Relaxed structures from a DFT study of HfCp(NMe2)3 adsorbed on Co(0001), with a full layer of H in fcc hollows

They can include metastable forms and reference structures, such as a clean host or a free molecule. Learned potentials proposed many of the starting structures, and made any amorphous part.

A slab (C11Co64H39HfN3, net moment 115.7 μB), relaxed in r2SCAN+rVV10 with the first 32 atoms held:
118
Lattice="9.8533 0 0 -4.9267 8.5332 0 0 0 31" pbc="T T F"
Co 0 1.422 5
Co 2.463 1.422 5
Co 4.927 1.422 5
Co 7.39 1.422 5
Co -1.232 3.555 5
Co 1.232 3.555 5
Co 3.695 3.555 5
Co 6.158 3.555 5
Co -2.463 5.689 5
Co 0 5.689 5
Co 2.463 5.689 5
Co 4.927 5.689 5
Co -3.695 7.822 5
Co -1.232 7.822 5
Co 1.232 7.822 5
Co 3.695 7.822 5
Co 1.232 0.711 7.001
Co 3.695 0.711 7.001
Co 6.158 0.711 7.001
Co 8.622 0.711 7.001
Co 0 2.844 7.001
Co 2.463 2.844 7.001
Co 4.927 2.844 7.001
Co 7.39 2.844 7.001
Co -1.232 4.978 7.001
Co 1.232 4.978 7.001
Co 3.695 4.978 7.001
Co 6.158 4.978 7.001
Co -2.463 7.111 7.001
Co 0 7.111 7.001
Co 2.463 7.111 7.001
Co 4.927 7.111 7.001
Co -0.027 1.437 9.056
Co 2.436 1.437 9.054
Co 4.9 1.438 9.052
Co 7.365 1.437 9.052
Co -1.257 3.571 9.052
Co 1.205 3.57 9.054
Co 3.667 3.571 9.053
Co 6.131 3.57 9.051
Co -2.49 5.703 9.053
Co -0.026 5.703 9.052
Co 2.438 5.704 9.055
Co 4.9 5.705 9.054
Co -3.722 7.838 9.054
Co -1.257 7.837 9.052
Co 1.206 7.836 9.053
Co 3.668 7.838 9.056
Co 1.197 0.728 11.041
Co 3.67 0.73 11.029
Co 6.132 0.723 11.023
Co 8.602 0.727 11.046
Co -0.026 2.854 11.034
Co 2.436 2.857 11.04
Co 4.892 2.865 11.031
Co 7.372 2.864 11.029
Co -1.262 4.996 11.035
Co 1.209 4.997 11.032
Co 3.673 4.993 11.04
Co 6.131 4.984 11.034
Co -2.485 7.121 11.026
Co -0.026 7.12 11.038
Co 2.437 7.121 11.039
Co 4.894 7.132 11.037
H 2.432 0.015 11.932
H 4.902 0.004 11.947
H 7.375 0.013 11.946
H 6.133 2.159 11.924
H -0.021 4.282 11.942
H 6.124 6.408 11.935
H 9.834 0.005 11.982
H 1.212 2.149 11.971
H 8.592 2.146 11.971
H 3.673 2.151 11.964
H 2.441 4.28 11.959
H 4.905 4.279 11.974
H 7.367 4.282 11.968
H -1.247 6.41 11.969
H 1.205 6.413 11.97
H 3.676 6.412 11.968
H 6.258 0.869 13.831
H 3.48 0.534 13.903
H -2.813 7.189 13.883
H -1.172 3.788 14.024
H 1.494 3.616 14.122
H 2.508 7.301 14.134
H 6.944 2.369 14.462
C 6.758 1.322 14.701
C 3.013 0.886 14.837
H 3.071 1.974 14.845
H 5.529 7.12 14.789
C -3.302 7.506 14.817
C -0.581 3.652 14.919
N 1.65 0.419 14.954
N 7.977 0.616 15.032
C 0.827 3.566 14.971
C 2.758 7.725 15.119
H 6.032 1.278 15.53
H 3.601 7.167 15.531
H -2.771 7.009 15.644
H 3.642 0.501 15.657
Hf -0.051 1.293 15.725
H 1.894 7.539 15.777
C -1.079 3.522 16.239
C 1.204 3.38 16.323
H 7.734 3.53 16.53
H 2.211 3.261 16.695
C 0.025 3.358 17.109
N -0.068 0.238 17.477
H -2.917 8.496 17.591
H 7.711 0.412 17.746
H -0.022 3.224 18.179
C -3.804 8.431 18.225
C 8.607 0.15 18.312
H -3.861 7.407 18.624
H 3.544 7.664 18.704
H 1.274 0.568 19.089
H 8.666 0.823 19.185

A slab (C11Co64H39HfN3, net moment 115.7 μB), relaxed in r2SCAN+rVV10 with the first 32 atoms held:
118
Lattice="9.8533 0 0 -4.9267 8.5332 0 0 0 31" pbc="T T F"
Co 0 1.422 5
Co 2.463 1.422 5
Co 4.927 1.422 5
Co 7.39 1.422 5
Co -1.232 3.555 5
Co 1.232 3.555 5
Co 3.695 3.555 5
Co 6.158 3.555 5
Co -2.463 5.689 5
Co 0 5.689 5
Co 2.463 5.689 5
Co 4.927 5.689 5
Co -3.695 7.822 5
Co -1.232 7.822 5
Co 1.232 7.822 5
Co 3.695 7.822 5
Co 1.232 0.711 7.001
Co 3.695 0.711 7.001
Co 6.158 0.711 7.001
Co 8.622 0.711 7.001
Co 0 2.844 7.001
Co 2.463 2.844 7.001
Co 4.927 2.844 7.001
Co 7.39 2.844 7.001
Co -1.232 4.978 7.001
Co 1.232 4.978 7.001
Co 3.695 4.978 7.001
Co 6.158 4.978 7.001
Co -2.463 7.111 7.001
Co 0 7.111 7.001
Co 2.463 7.111 7.001
Co 4.927 7.111 7.001
Co 3.671 3.572 9.05
Co -0.025 1.436 9.052
Co 2.44 1.437 9.05
Co 4.902 1.435 9.054
Co 7.364 1.436 9.055
Co -1.258 3.571 9.052
Co 1.205 3.572 9.051
Co 6.134 3.571 9.051
Co -2.488 5.704 9.054
Co -0.024 5.704 9.055
Co 2.438 5.705 9.055
Co 4.901 5.704 9.054
Co -3.72 7.836 9.054
Co -1.257 7.834 9.054
Co 1.208 7.837 9.057
Co 3.669 7.836 9.055
Co 1.217 0.724 11.03
Co 3.666 0.713 11.036
Co 6.132 0.727 11.045
Co 8.594 0.73 11.034
Co -0.03 2.859 11.034
Co 2.436 2.867 11.019
Co 4.908 2.856 11.026
Co 7.367 2.851 11.034
Co -1.25 4.993 11.027
Co 1.21 4.991 11.043
Co 3.668 4.995 11.038
Co 6.13 4.997 11.031
Co -2.495 7.131 11.047
Co -0.02 7.128 11.036
Co 2.439 7.124 11.046
Co 4.903 7.121 11.037
H 9.836 0.017 11.939
H 3.666 2.136 11.918
H 1.214 2.15 11.938
H 4.896 4.276 11.947
H 7.37 4.275 11.935
H -1.255 6.423 11.943
H 2.439 0.016 11.983
H 4.901 0.013 11.967
H 7.37 0.011 11.968
H 8.603 2.147 11.973
H 6.139 2.152 11.969
H -0.013 4.271 11.962
H 2.448 4.281 11.969
H 1.206 6.409 11.973
H 3.678 6.414 11.975
H 6.136 6.417 11.97
H 4.292 2.77 13.915
H 6.306 4.832 13.894
H -1.242 5.193 13.905
H 0.545 1.868 14.032
H 5.62 0.775 14.204
H 4.443 7.936 14.153
H 2.621 2.814 14.482
C 3.632 2.513 14.757
C 6.203 5.386 14.84
C -1.317 5.758 14.847
H -0.508 6.493 14.842
C 0.406 1.286 14.931
H 5.205 5.824 14.858
N -2.619 6.389 14.978
C 4.785 8.52 14.996
N 3.71 1.103 15.076
C 5.112 0.722 15.179
H 3.961 3.136 15.606
H 6.262 4.632 15.644
H 0.299 8.243 15.572
H -1.126 5.046 15.666
Hf -2.643 8.302 15.75
H 5.655 1.396 15.861
C 0.745 1.686 16.248
C 4.785 8.112 16.352
H 1.198 2.625 16.531
H 4.446 7.159 16.731
C 0.401 0.632 17.127
N -1.716 7.837 17.514
H -2.41 5.86 17.613
H 3.983 1.235 17.8
H 0.543 0.624 18.198
C -1.971 6.624 18.258
C 3.802 0.317 18.363
H -1.043 6.215 18.685
H -0.163 8.512 18.776
H -2.661 6.793 19.102
H 3.156 0.566 19.221

A slab (C11Co64H39HfN3, net moment 115.7 μB), relaxed in r2SCAN+rVV10 with the first 32 atoms held:
118
Lattice="9.8533 0 0 -4.9267 8.5332 0 0 0 31" pbc="T T F"
Co 0 1.422 5
Co 2.463 1.422 5
Co 4.927 1.422 5
Co 7.39 1.422 5
Co -1.232 3.555 5
Co 1.232 3.555 5
Co 3.695 3.555 5
Co 6.158 3.555 5
Co -2.463 5.689 5
Co 0 5.689 5
Co 2.463 5.689 5
Co 4.927 5.689 5
Co -3.695 7.822 5
Co -1.232 7.822 5
Co 1.232 7.822 5
Co 3.695 7.822 5
Co 1.232 0.711 7.001
Co 3.695 0.711 7.001
Co 6.158 0.711 7.001
Co 8.622 0.711 7.001
Co 0 2.844 7.001
Co 2.463 2.844 7.001
Co 4.927 2.844 7.001
Co 7.39 2.844 7.001
Co -1.232 4.978 7.001
Co 1.232 4.978 7.001
Co 3.695 4.978 7.001
Co 6.158 4.978 7.001
Co -2.463 7.111 7.001
Co 0 7.111 7.001
Co 2.463 7.111 7.001
Co 4.927 7.111 7.001
Co -2.488 5.701 9.049
Co -3.72 7.837 9.047
Co -1.255 7.838 9.05
Co -0.026 1.437 9.052
Co 2.439 1.438 9.052
Co 4.903 1.438 9.056
Co 7.365 1.437 9.056
Co -1.257 3.57 9.053
Co 1.207 3.569 9.054
Co 3.671 3.571 9.056
Co 6.133 3.567 9.055
Co -0.024 5.704 9.052
Co 2.44 5.704 9.055
Co 4.901 5.703 9.054
Co 1.207 7.838 9.053
Co 3.669 7.838 9.054
Co 1.204 0.73 11.026
Co 3.67 0.73 11.026
Co 6.141 0.727 11.04
Co 8.594 0.728 11.04
Co -0.025 2.857 11.039
Co 2.44 2.858 11.037
Co 7.368 2.855 11.037
Co -1.252 5.001 11.036
Co 1.21 4.99 11.027
Co 3.677 4.992 11.049
Co 6.129 4.984 11.025
Co -2.477 7.12 11.023
Co -0.031 7.12 11.033
Co 2.441 7.129 11.04
Co 4.898 7.128 11.027
Co 4.902 2.865 11.052
H 2.422 0.001 11.932
H 4.915 0.006 11.943
H 7.376 4.276 11.944
H 1.21 6.416 11.949
H 6.144 6.412 11.922
H 7.373 0.008 11.978
H 9.836 0.025 11.95
H 1.215 2.142 11.962
H 6.135 2.15 11.969
H 8.601 2.147 11.973
H 3.672 2.156 11.965
H -0.022 4.279 11.958
H 2.443 4.278 11.959
H 4.91 4.285 11.987
H -1.254 6.417 11.982
H 3.667 6.412 11.965
H 3.628 0.481 13.806
H -3.076 5.448 13.93
H 5.182 7.175 13.888
H 1.218 3.307 14.042
H 1.888 5.89 14.163
H 5.908 1.187 14.285
H 2.258 1.341 14.514
C 3.26 0.966 14.723
C 1.428 3.861 14.945
C 6.399 5.114 14.907
C 4.793 6.848 14.865
H 3.739 7.122 14.91
H 6.583 4.039 14.971
C 1.776 5.228 15.009
N 4.99 5.431 15.062
N 4.156 2.015 15.156
C 5.497 1.463 15.27
H 3.181 0.168 15.481
H 5.334 7.438 15.625
H 6.183 2.167 15.745
H -2.839 5.605 15.678
Hf 3.812 3.936 15.84
H 5.492 0.548 15.883
C 1.414 3.348 16.266
C 1.981 5.563 16.369
H 1.199 2.329 16.55
H 2.277 6.53 16.75
C 1.751 4.402 17.148
N 4.816 3.75 17.612
H 5.535 5.718 17.688
H 4.21 1.762 17.909
H 1.835 4.331 18.222
C 5.412 4.85 18.338
C 4.656 2.591 18.464
H 6.402 4.577 18.734
H 5.626 2.249 18.858
H 4.796 5.156 19.201
H 4.014 2.802 19.335

A slab (C11Co64H39HfN3, net moment 115.7 μB), relaxed in r2SCAN+rVV10 with the first 32 atoms held:
118
Lattice="9.8533 0 0 -4.9267 8.5332 0 0 0 31" pbc="T T F"
Co 0 1.422 5
Co 2.463 1.422 5
Co 4.927 1.422 5
Co 7.39 1.422 5
Co -1.232 3.555 5
Co 1.232 3.555 5
Co 3.695 3.555 5
Co 6.158 3.555 5
Co -2.463 5.689 5
Co 0 5.689 5
Co 2.463 5.689 5
Co 4.927 5.689 5
Co -3.695 7.822 5
Co -1.232 7.822 5
Co 1.232 7.822 5
Co 3.695 7.822 5
Co 1.232 0.711 7.001
Co 3.695 0.711 7.001
Co 6.158 0.711 7.001
Co 8.622 0.711 7.001
Co 0 2.844 7.001
Co 2.463 2.844 7.001
Co 4.927 2.844 7.001
Co 7.39 2.844 7.001
Co -1.232 4.978 7.001
Co 1.232 4.978 7.001
Co 3.695 4.978 7.001
Co 6.158 4.978 7.001
Co -2.463 7.111 7.001
Co 0 7.111 7.001
Co 2.463 7.111 7.001
Co 4.927 7.111 7.001
Co -0.025 1.437 9.054
Co 2.438 1.437 9.054
Co 4.901 1.437 9.056
Co 7.365 1.436 9.056
Co -1.258 3.568 9.053
Co 1.206 3.57 9.054
Co 3.67 3.568 9.055
Co 6.133 3.569 9.055
Co -2.488 5.702 9.051
Co -0.025 5.703 9.052
Co 2.437 5.703 9.051
Co 4.902 5.704 9.052
Co -3.721 7.837 9.051
Co -1.258 7.838 9.052
Co 1.206 7.838 9.054
Co 3.669 7.837 9.051
Co 1.209 0.721 11.029
Co 3.669 0.73 11.042
Co 6.133 0.73 11.039
Co 8.599 0.727 11.039
Co -0.031 2.862 11.038
Co 2.445 2.859 11.036
Co 4.901 2.852 11.045
Co 7.364 2.852 11.04
Co -1.251 4.984 11.025
Co 1.205 4.992 11.045
Co 3.667 4.99 11.021
Co 6.134 4.997 11.037
Co -2.5 7.125 11.03
Co -0.019 7.127 11.028
Co 2.433 7.127 11.03
Co 4.909 7.128 11.033
H 1.209 2.143 11.941
H 4.904 4.274 11.944
H 7.373 4.277 11.948
H -1.268 6.406 11.924
H 3.67 6.426 11.931
H 2.451 0.007 11.958
H 4.903 0.022 11.956
H 7.37 0.01 11.955
H 9.831 0.012 11.963
H 3.669 2.146 11.978
H 6.137 2.148 11.978
H 8.601 2.144 11.974
H -0.018 4.284 11.976
H 2.438 4.279 11.961
H 1.219 6.405 11.967
H 6.136 6.413 11.977
H -0.376 7.103 13.839
H 4.128 5.523 13.893
H 1.423 0.608 14.029
H 6.166 4.38 13.974
H 1.313 3.278 14.115
H 1.58 8.489 14.21
H -1.934 7.547 14.539
C -0.865 7.496 14.743
H 2.721 4.986 14.818
C 3.807 5.062 14.839
C 1.469 1.213 14.923
C 5.878 3.929 14.935
C 1.407 2.622 14.969
H 6.396 2.971 15.009
N 4.436 3.775 15.034
N 4.608 0.248 15.117
C 6.057 0.134 15.199
H -0.699 6.745 15.535
H 6.508 1.032 15.625
H 4.085 5.771 15.638
H 6.269 4.585 15.731
Hf 3.734 1.991 15.796
H 1.421 7.823 15.844
C 1.612 0.736 16.25
C 1.514 3.021 16.324
H -3.223 8.235 16.547
H 1.517 4.037 16.69
C 1.634 1.854 17.117
N 4.744 2.091 17.573
H 4.772 4.185 17.683
H 4.813 0.011 17.842
H 1.741 1.825 18.191
C 4.931 3.314 18.322
C 4.958 0.931 18.412
H 5.949 3.376 18.735
H 5.979 0.919 18.82
H 4.236 3.387 19.175
H 4.269 0.91 19.273

A slab (C11Co64H39HfN3, net moment 98.6 μB), relaxed in rev-vdW-DF2 with the first 32 atoms held:
118
Lattice="9.8918 0 0 -4.9459 8.5665 0 0 0 31.1209" pbc="T T F"
Co 0 1.428 5.019
Co 2.473 1.428 5.019
Co 4.946 1.428 5.019
Co 7.419 1.428 5.019
Co -1.237 3.569 5.019
Co 1.237 3.569 5.019
Co 3.709 3.569 5.019
Co 6.182 3.569 5.019
Co -2.473 5.711 5.019
Co 0 5.711 5.019
Co 2.473 5.711 5.019
Co 4.946 5.711 5.019
Co -3.709 7.853 5.019
Co -1.237 7.853 5.019
Co 1.237 7.853 5.019
Co 3.709 7.853 5.019
Co 1.237 0.714 7.028
Co 3.709 0.714 7.028
Co 6.182 0.714 7.028
Co 8.656 0.714 7.028
Co 0 2.855 7.028
Co 2.473 2.855 7.028
Co 4.946 2.855 7.028
Co 7.419 2.855 7.028
Co -1.237 4.997 7.028
Co 1.237 4.997 7.028
Co 3.709 4.997 7.028
Co 6.182 4.997 7.028
Co -2.473 7.139 7.028
Co 0 7.139 7.028
Co 2.473 7.139 7.028
Co 4.946 7.139 7.028
Co -0.002 1.429 9.046
Co 2.471 1.429 9.049
Co 4.944 1.429 9.047
Co 7.419 1.428 9.048
Co -1.237 3.57 9.046
Co 1.235 3.57 9.047
Co 3.707 3.571 9.047
Co 6.18 3.57 9.046
Co -2.475 5.711 9.047
Co -0.001 5.712 9.046
Co 2.472 5.712 9.048
Co 4.944 5.712 9.049
Co -3.711 7.854 9.049
Co -1.238 7.853 9.048
Co 1.235 7.853 9.048
Co 3.707 7.854 9.049
Co 1.23 0.716 11.031
Co 3.707 0.716 11.028
Co 6.18 0.714 11.026
Co 8.657 0.715 11.033
Co -0.003 2.854 11.027
Co 2.47 2.856 11.031
Co 4.941 2.859 11.027
Co 7.419 2.858 11.025
Co -1.239 4.999 11.028
Co 1.235 5 11.028
Co 3.708 4.998 11.033
Co 6.179 4.995 11.029
Co -2.475 7.138 11.027
Co -0.002 7.138 11.029
Co 2.471 7.138 11.033
Co 4.941 7.142 11.03
H 2.459 0.005 11.937
H 7.421 0.003 11.944
H 6.176 2.154 11.937
H -0.004 4.288 11.943
H 6.17 6.423 11.942
H -0.005 8.563 11.947
H 9.888 0 11.965
H 1.232 2.144 11.956
H 3.704 2.149 11.952
H 8.646 2.143 11.955
H 2.467 4.286 11.953
H 4.942 4.285 11.958
H 7.414 4.287 11.954
H -1.237 6.425 11.954
H 1.228 6.427 11.956
H 3.707 6.428 11.958
H 3.474 0.499 13.909
H 6.392 0.874 13.855
H -2.872 7.159 13.917
H -1.102 3.739 14.069
H 1.573 3.538 14.155
H 2.6 7.319 14.183
H 7.033 2.366 14.58
C 6.848 1.301 14.772
C 3.061 0.814 14.889
H 3.126 1.908 14.94
C -3.272 7.459 14.906
C 0.907 3.512 15.015
C -0.505 3.614 14.97
H 5.598 7.057 14.979
N 1.702 0.34 15.07
N 8.061 0.592 15.136
C 2.828 7.727 15.189
H 6.08 1.216 15.571
H 3.671 7.161 15.609
H 3.739 0.389 15.662
H -2.649 6.952 15.674
Hf 0.007 1.259 15.829
H 1.945 7.523 15.83
C -0.998 3.517 16.3
C 1.291 3.35 16.375
H -2.043 3.548 16.601
H 2.307 3.229 16.746
C 0.113 3.357 17.17
N -0.031 0.229 17.613
H -2.9 8.451 17.718
H 7.779 0.451 17.874
H 0.071 3.251 18.252
C 8.675 0.171 18.448
C -3.792 8.419 18.359
H -3.885 7.391 18.767
H 3.57 7.715 18.848
H 1.331 0.524 19.227
H 8.749 0.851 19.324

A slab (C11Co64H39HfN3, net moment 100.5 μB), relaxed in vdW-DF2 with the first 32 atoms held:
118
Lattice="10.2031 0 0 -5.1016 8.8362 0 0 0 32.1005" pbc="T T F"
Co 0 1.472 5.178
Co 2.55 1.472 5.178
Co 5.102 1.472 5.178
Co 7.652 1.472 5.178
Co -1.276 3.681 5.178
Co 1.276 3.681 5.178
Co 3.826 3.681 5.178
Co 6.377 3.681 5.178
Co -2.55 5.891 5.178
Co 0 5.891 5.178
Co 2.55 5.891 5.178
Co 5.102 5.891 5.178
Co -3.826 8.1 5.178
Co -1.276 8.1 5.178
Co 1.276 8.1 5.178
Co 3.826 8.1 5.178
Co 1.276 0.736 7.25
Co 3.826 0.736 7.25
Co 6.377 0.736 7.25
Co 8.928 0.736 7.25
Co 0 2.945 7.25
Co 2.55 2.945 7.25
Co 5.102 2.945 7.25
Co 7.652 2.945 7.25
Co -1.276 5.155 7.25
Co 1.276 5.155 7.25
Co 3.826 5.155 7.25
Co 6.377 5.155 7.25
Co -2.55 7.363 7.25
Co 0 7.363 7.25
Co 2.55 7.363 7.25
Co 5.102 7.363 7.25
Co -0.002 1.474 9.33
Co 2.547 1.475 9.332
Co 5.099 1.476 9.331
Co 7.651 1.475 9.331
Co -1.278 3.684 9.331
Co 1.273 3.684 9.332
Co 3.824 3.684 9.333
Co 6.374 3.684 9.332
Co -2.554 5.892 9.333
Co -0.002 5.892 9.332
Co 2.549 5.892 9.334
Co 5.099 5.893 9.335
Co -3.829 8.101 9.334
Co -1.277 8.101 9.332
Co 1.273 8.1 9.332
Co 3.824 8.101 9.333
Co 1.266 0.741 11.38
Co 3.824 0.74 11.374
Co 6.372 0.739 11.373
Co 8.93 0.739 11.377
Co -0.004 2.945 11.374
Co 2.545 2.949 11.378
Co 5.098 2.95 11.38
Co 7.649 2.95 11.376
Co -1.28 5.159 11.378
Co 1.273 5.159 11.379
Co 3.823 5.157 11.385
Co 6.373 5.155 11.383
Co -2.555 7.363 11.376
Co -0.003 7.364 11.38
Co 2.548 7.362 11.38
Co 5.096 7.368 11.383
H 2.539 0.007 12.254
H 5.094 0.001 12.267
H 7.65 0.003 12.254
H 10.196 0.003 12.283
H 1.269 2.215 12.274
H 3.817 2.218 12.268
H 6.37 2.218 12.265
H 8.918 2.214 12.27
H -0.008 4.422 12.263
H 2.542 4.421 12.276
H 5.094 4.422 12.28
H 7.647 4.422 12.276
H -1.28 6.631 12.274
H 1.267 6.633 12.278
H 3.819 6.633 12.28
H 6.366 6.631 12.27
H 6.863 0.655 14.348
H 3.566 0.763 14.382
H -2.813 7.565 14.447
H -1.186 3.744 14.53
H 1.495 3.732 14.608
H 3.036 7.423 14.766
H 7.351 2.172 15.11
C 7.236 1.103 15.28
C 3.176 1.05 15.369
H 3.152 2.138 15.415
C -0.582 3.689 15.422
C -3.174 7.836 15.449
C 0.838 3.686 15.464
N 1.846 0.467 15.609
H -4.148 7.365 15.587
N 8.501 0.479 15.702
C 3.209 7.849 15.766
H 6.451 0.953 16.04
H 3.905 0.689 16.115
H -2.477 7.395 16.18
H 4.078 7.356 16.204
Hf 0.096 1.328 16.387
H 2.337 7.594 16.388
C -1.064 3.616 16.763
C 1.239 3.607 16.83
H 8.103 3.603 17.066
H 2.254 3.589 17.197
C 0.062 3.57 17.634
N 0.143 0.337 18.229
H 2.244 0.103 18.329
H 8.251 0.415 18.528
H 0.03 3.521 18.712
C 1.369 0.025 18.977
C 9.162 0.203 19.091
H -3.767 7.839 19.383
H 3.98 8.019 19.496
H 1.512 0.707 19.831
H 9.201 0.891 19.951

A slab (Co64H16, net moment 98.7 μB), relaxed in rev-vdW-DF2 with the first 32 atoms held:
80
Lattice="9.8918 0 0 -4.9459 8.5665 0 0 0 31.1209" pbc="T T F"
Co 0 1.428 5.019
Co 2.473 1.428 5.019
Co 4.946 1.428 5.019
Co 7.419 1.428 5.019
Co -1.237 3.569 5.019
Co 1.237 3.569 5.019
Co 3.709 3.569 5.019
Co 6.182 3.569 5.019
Co -2.473 5.711 5.019
Co 0 5.711 5.019
Co 2.473 5.711 5.019
Co 4.946 5.711 5.019
Co -3.709 7.853 5.019
Co -1.237 7.853 5.019
Co 1.237 7.853 5.019
Co 3.709 7.853 5.019
Co 1.237 0.714 7.028
Co 3.709 0.714 7.028
Co 6.182 0.714 7.028
Co 8.656 0.714 7.028
Co 0 2.855 7.028
Co 2.473 2.855 7.028
Co 4.946 2.855 7.028
Co 7.419 2.855 7.028
Co -1.237 4.997 7.028
Co 1.237 4.997 7.028
Co 3.709 4.997 7.028
Co 6.182 4.997 7.028
Co -2.473 7.139 7.028
Co 0 7.139 7.028
Co 2.473 7.139 7.028
Co 4.946 7.139 7.028
Co -0.002 1.429 9.047
Co 2.47 1.429 9.047
Co 4.943 1.429 9.048
Co 7.417 1.429 9.047
Co -1.238 3.57 9.048
Co 1.235 3.57 9.047
Co 3.707 3.57 9.048
Co 6.181 3.57 9.048
Co -2.475 5.712 9.047
Co -0.002 5.713 9.047
Co 2.47 5.713 9.047
Co 4.944 5.712 9.047
Co -3.712 7.853 9.047
Co -1.239 7.854 9.047
Co 1.234 7.854 9.047
Co 3.707 7.854 9.047
Co 1.234 0.715 11.027
Co 3.707 0.715 11.03
Co 6.179 0.716 11.028
Co 8.653 0.715 11.028
Co -0.003 2.858 11.028
Co 2.47 2.857 11.028
Co 4.943 2.857 11.028
Co 7.416 2.856 11.03
Co -1.239 4.999 11.028
Co 1.233 4.999 11.028
Co 3.705 4.999 11.027
Co 6.179 4.999 11.028
Co -2.476 7.14 11.028
Co -0.003 7.14 11.028
Co 2.47 7.14 11.028
Co 4.943 7.14 11.028
H 2.468 0.003 11.95
H 4.94 0.004 11.951
H 7.413 0.004 11.95
H 9.885 0.003 11.95
H 1.23 2.145 11.95
H 3.703 2.145 11.951
H 6.178 2.145 11.951
H 8.65 2.145 11.952
H -0.006 4.286 11.951
H 2.467 4.287 11.951
H 4.939 4.287 11.95
H 7.413 4.286 11.95
H -1.242 6.428 11.95
H 1.23 6.428 11.951
H 3.703 6.428 11.95
H 6.176 6.429 11.952

A slab (Co64H16, net moment 100.5 μB), relaxed in vdW-DF2 with the first 32 atoms held:
80
Lattice="10.2031 0 0 -5.1016 8.8362 0 0 0 32.1005" pbc="T T F"
Co 0 1.472 5.178
Co 2.55 1.472 5.178
Co 5.102 1.472 5.178
Co 7.652 1.472 5.178
Co -1.276 3.681 5.178
Co 1.276 3.681 5.178
Co 3.826 3.681 5.178
Co 6.377 3.681 5.178
Co -2.55 5.891 5.178
Co 0 5.891 5.178
Co 2.55 5.891 5.178
Co 5.102 5.891 5.178
Co -3.826 8.1 5.178
Co -1.276 8.1 5.178
Co 1.276 8.1 5.178
Co 3.826 8.1 5.178
Co 1.276 0.736 7.25
Co 3.826 0.736 7.25
Co 6.377 0.736 7.25
Co 8.928 0.736 7.25
Co 0 2.945 7.25
Co 2.55 2.945 7.25
Co 5.102 2.945 7.25
Co 7.652 2.945 7.25
Co -1.276 5.155 7.25
Co 1.276 5.155 7.25
Co 3.826 5.155 7.25
Co 6.377 5.155 7.25
Co -2.55 7.363 7.25
Co 0 7.363 7.25
Co 2.55 7.363 7.25
Co 5.102 7.363 7.25
Co 0.001 1.472 9.329
Co 2.551 1.472 9.329
Co 5.102 1.472 9.33
Co 7.653 1.472 9.329
Co -1.274 3.681 9.33
Co 1.276 3.681 9.329
Co 3.827 3.681 9.33
Co 6.378 3.681 9.33
Co -2.55 5.89 9.329
Co 0.001 5.891 9.329
Co 2.551 5.891 9.329
Co 5.103 5.89 9.329
Co -3.825 8.098 9.329
Co -1.275 8.099 9.329
Co 1.275 8.099 9.329
Co 3.827 8.099 9.329
Co 1.276 0.736 11.373
Co 3.826 0.736 11.375
Co 6.377 0.737 11.374
Co 8.928 0.736 11.374
Co 0 2.946 11.374
Co 2.55 2.946 11.374
Co 5.102 2.945 11.374
Co 7.652 2.945 11.375
Co -1.275 5.154 11.374
Co 1.275 5.155 11.374
Co 3.825 5.154 11.373
Co 6.377 5.155 11.374
Co -2.551 7.363 11.374
Co 0 7.363 11.374
Co 2.55 7.363 11.374
Co 5.102 7.363 11.374
H 2.548 0.001 12.265
H 5.098 0.003 12.266
H 7.649 0.002 12.265
H 10.199 0.002 12.265
H 1.272 2.211 12.265
H 3.823 2.211 12.266
H 6.375 2.211 12.266
H 8.925 2.211 12.267
H -0.004 4.42 12.266
H 2.547 4.42 12.266
H 5.097 4.421 12.265
H 7.649 4.419 12.265
H -1.279 6.629 12.265
H 1.271 6.628 12.266
H 3.822 6.629 12.265
H 6.373 6.63 12.267
